Relaxed crystal structures

Mg2Ni3O6 (C2), relaxed in r2SCAN+U:
{"group": "C2", "cell": {"a": 5.017, "b": 8.739, "c": 14.42, "beta": 90.45}, "sites": [["Mg", "2a", 0, 0, 0], ["Mg", "2b", 0, 0.6744, 0.5], ["Mg", "4c", 0.1487, 0.5088, 0.1661], ["Mg", "4c", 0.1623, 0.8466, 0.667], ["Ni", "2a", 0, 0.3418, 0], ["Ni", "2a", 0, 0.6762, 0], ["Ni", "2b", 0, 0.3425, 0.5], ["Ni", "4c", 0.1562, 0.1769, 0.1651], ["Ni", "4c", 0.1601, 0.1818, 0.6673], ["Ni", "4c", 0.1747, 0.5122, 0.6675], ["O", "4c", 0.0056, 0.3368, 0.2535], ["O", "4c", 0.0074, 0.0277, 0.7391], ["O", "4c", 0.0223, 0.66, 0.7437], ["O", "4c", 0.1394, 0.5201, 0.4049], ["O", "4c", 0.1605, 0.5155, 0.9227], ["O", "4c", 0.1759, 0.19, 0.4161], ["O", "4c", 0.1768, 0.1696, 0.9242], ["O", "4c", 0.1931, 0.8396, 0.4041], ["O", "4c", 0.2028, 0.8387, 0.9231]]}

Mg9Ni16O32 (R3), relaxed in r2SCAN+U:
{"group": "R3", "cell": {"a": 11.661, "c": 14.237}, "sites": [["Ni", "3a", 0, 0, 0], ["Ni", "9b", 0.6666, 0.8371, 0.334], ["Ni", "9b", 0.8322, 0.9148, 0.1643], ["Ni", "9b", 0.168, 0.084, 0.8363], ["Ni", "9b", 0.0013, 0.7549, 0.0001], ["Ni", "9b", 0.1732, 0.0833, 0.3348], ["Mg", "9b", 0.3327, 0.4145, 0.1668], ["Mg", "9b", 0.489, 0.2408, -0.0001], ["Mg", "9b", 0.3333, 0.9266, 0.1671], ["O", "9b", 0.1447, 0.084, 0.0818], ["O", "9b", 0.8551, 0.939, 0.9177], ["O", "9b", 0.8199, 0.9111, 0.4083], ["O", "9b", 0.5137, 0.7576, 0.259], ["O", "9b", 0.7512, 0.7744, 0.2525], ["O", "9b", 0.5892, 0.9124, 0.409], ["O", "9b", 0.7457, 0.9896, 0.2593], ["O", "9b", 0.5826, 0.691, 0.417], ["O", "3a", 0, 0, 0.2396], ["O", "3a", 0, 0, 0.7617], ["O", "9b", 0.1672, 0.3292, 0.0903], ["O", "9b", 0.8319, 0.1603, 0.91]]}

Mg3Ni4O8 (P1), relaxed in r2SCAN+U:
{"group": "P1", "cell": {"a": 5.834, "b": 5.865, "c": 14.349, "alpha": 89.05, "beta": 89.51, "gamma": 60.51}, "sites": [["Mg", "1a", 0, 0, 0], ["Mg", "1a", 0.0049, 0.4935, 0.9991], ["Mg", "1a", 0.1335, 0.6891, 0.6657], ["Mg", "1a", 0.322, 0.341, 0.3323], ["Mg", "1a", 0.3336, 0.8421, 0.8321], ["Mg", "1a", 0.4836, 0.005, 0.4998], ["Mg", "1a", 0.6433, 0.1982, 0.6665], ["Mg", "1a", 0.6517, 0.6838, 0.1657], ["Mg", "1a", 0.8183, 0.3483, 0.3334], ["Ni", "1a", 0.1481, 0.1841, 0.6661], ["Ni", "1a", 0.1649, 0.6695, 0.1697], ["Ni", "1a", 0.1673, 0.163, 0.1666], ["Ni", "1a", 0.3189, 0.3428, 0.8359], ["Ni", "1a", 0.4786, 0.5262, 0.4992], ["Ni", "1a", 0.4952, 0.5036, 0.9994], ["Ni", "1a", 0.658, 0.1748, 0.1625], ["Ni", "1a", 0.8127, 0.847, 0.8333], ["Ni", "1a", 0.823, 0.8448, 0.3329], ["Ni", "1a", 0.8242, 0.3452, 0.8296], ["Ni", "1a", 0.981, 0.5139, 0.5028], ["Ni", "1a", 0.9824, 0.0202, 0.4961], ["O", "1a", 0.1366, 0.6582, 0.4238], ["O", "1a", 0.1417, 0.1814, 0.4211], ["O", "1a", 0.1601, 0.1804, 0.9106], ["O", "1a", 0.164, 0.6645, 0.9148], ["O", "1a", 0.2831, 0.8657, 0.5759], ["O", "1a", 0.3004, 0.3594, 0.5812], ["O", "1a", 0.3155, 0.8232, 0.09], ["O", "1a", 0.3414, 0.3385, 0.0897], ["O", "1a", 0.4542, 0.5059, 0.7555], ["O", "1a", 0.4703, 0.0457, 0.7562], ["O", "1a", 0.4825, 0.5074, 0.2442], ["O", "1a", 0.5079, 0.0235, 0.2414], ["O", "1a", 0.6572, 0.1783, 0.417], ["O", "1a", 0.677, 0.6396, 0.9083], ["O", "1a", 0.6823, 0.1872, 0.9087], ["O", "1a", 0.6835, 0.665, 0.4242], ["O", "1a", 0.8221, 0.8821, 0.5765], ["O", "1a", 0.8246, 0.3505, 0.5762], ["O", "1a", 0.8263, 0.3308, 0.0838], ["O", "1a", 0.8704, 0.8084, 0.0892], ["O", "1a", 0.9532, 0.032, 0.2417], ["O", "1a", 0.9765, 0.0278, 0.751], ["O", "1a", 0.9842, 0.5041, 0.7559], ["O", "1a", 0.995, 0.511, 0.2485]]}

MgNi3O7 (R-3), relaxed in r2SCAN+U:
{"group": "R-3", "cell": {"a": 7.349, "c": 14.422}, "sites": [["Mg", "6c", 0, 0, 0.1291], ["Ni", "18f", 0.4261, 0.1404, -0.001], ["O", "6c", 0, 0, 0.2676], ["O", "18f", 0.0942, 0.4732, 0.0666], ["O", "18f", 0.9458, 0.7366, 0.0709]]}

Mg8Ni3O12 (P3112), relaxed in r2SCAN+U:
{"group": "P3_112", "cell": {"a": 5.109, "c": 28.94}, "sites": [["Mg", "3a", 0.4375, 0.5625, "1/3"], ["Mg", "3a", 0.7734, 0.2266, "1/3"], ["Ni", "6c", 0.4461, 0.2109, 0.7487], ["Mg", "6c", 0.795, 0.8846, 0.748], ["Mg", "6c", 0.1225, 0.5356, 0.7477], ["Ni", "3b", 0.7887, 0.2113, "5/6"], ["Mg", "3b", 0.4608, 0.5392, "5/6"], ["Mg", "3b", 0.1289, 0.8711, "5/6"], ["O", "6c", 0.4694, 0.5576, 0.7109], ["O", "6c", 0.7438, 0.2117, 0.7124], ["O", "6c", 0.1272, 0.8698, 0.7117], ["O", "6c", 0.7874, 0.5356, 0.7919], ["O", "6c", 0.1362, 0.2068, 0.7899], ["O", "6c", 0.4638, 0.8788, 0.7931]]}

Mg6Ni5O12 (P31), relaxed in r2SCAN+U:
{"group": "P3_1", "cell": {"a": 5.892, "c": 21.648}, "sites": [["Ni", "3a", 0.0127, 0.0105, 0.3333], ["Mg", "3a", 0.0224, 0.5226, 0.3328], ["Mg", "3a", 0.5117, 0.5182, 0.3325], ["Ni", "3a", 0.3417, 0.6807, 0.4416], ["Ni", "3a", 0.8461, 0.6811, 0.4449], ["Mg", "3a", 0.3433, 0.1741, 0.4407], ["Mg", "3a", 0.8372, 0.1745, 0.4413], ["Ni", "3a", 0.6625, 0.3386, 0.557], ["Ni", "3a", 0.6525, 0.8325, 0.554], ["Mg", "3a", 0.1561, 0.3405, 0.5583], ["Mg", "3a", 0.156, 0.8308, 0.5576], ["O", "3a", 0.6926, 0.3796, 0.3946], ["O", "3a", 0.1677, 0.8415, 0.3908], ["O", "3a", 0.692, 0.8315, 0.3935], ["O", "3a", 0.177, 0.3451, 0.3881], ["O", "3a", 0.0048, 0.9989, 0.4961], ["O", "3a", 0.4976, 0.5141, 0.5024], ["O", "3a", 0.994, 0.5089, 0.4987], ["O", "3a", 0.5076, 1.0024, 0.5005], ["O", "3a", 0.8066, 0.1344, 0.6041], ["O", "3a", 0.3296, 0.6734, 0.6081], ["O", "3a", 0.8044, 0.6845, 0.605], ["O", "3a", 0.3229, 0.1682, 0.6105]]}

Ni11O12 (P3112), relaxed in r2SCAN+U:
{"group": "P3_112", "cell": {"a": 5.098, "c": 28.57}, "sites": [["Ni", "3a", 0.4444, 0.5556, "1/3"], ["Ni", "3a", 0.7778, 0.2222, "1/3"], ["Ni", "6c", 0.4359, 0.2222, 0.7482], ["Ni", "6c", 0.7861, 0.8973, 0.7482], ["Ni", "6c", 0.1111, 0.5471, 0.7482], ["Ni", "3b", 0.7763, 0.2237, "5/6"], ["Ni", "3b", 0.4446, 0.5554, "5/6"], ["Ni", "3b", 0.1124, 0.8876, "5/6"], ["O", "6c", 0.4649, 0.5892, 0.7081], ["O", "6c", 0.7441, 0.2092, 0.7081], ["O", "6c", 0.1242, 0.8683, 0.7081], ["O", "6c", 0.7777, 0.5561, 0.791], ["O", "6c", 0.1107, 0.2218, 0.7905], ["O", "6c", 0.4451, 0.889, 0.7914]]}

Mg15Ni14O32 (R32), relaxed in r2SCAN+U:
{"group": "R32", "cell": {"a": 11.747, "c": 14.461}, "sites": [["Ni", "3a", 0, 0, 0], ["Ni", "3b", 0, 0, 0.5], ["Ni", "9d", 0.4996, 0, 0], ["Ni", "9e", 0.4976, 0, 0.5], ["Ni", "18f", 0.832, 0.9158, 0.1645], ["Mg", "9d", 0.7559, 0, 0], ["Mg", "18f", 0.1739, 0.084, 0.3341], ["Mg", "9e", 0.748, 0, 0.5], ["Mg", "9e", 0.2545, 0, 0.5], ["O", "18f", 0.1574, 0.0907, 0.0913], ["O", "18f", 0.8341, 0.9165, 0.4147], ["O", "18f", 0.7588, 0.7673, 0.241], ["O", "18f", 0.7528, 1.0033, 0.2514], ["O", "6c", 0, 0, 0.2411], ["O", "18f", 0.1697, 0.3301, 0.0893]]}
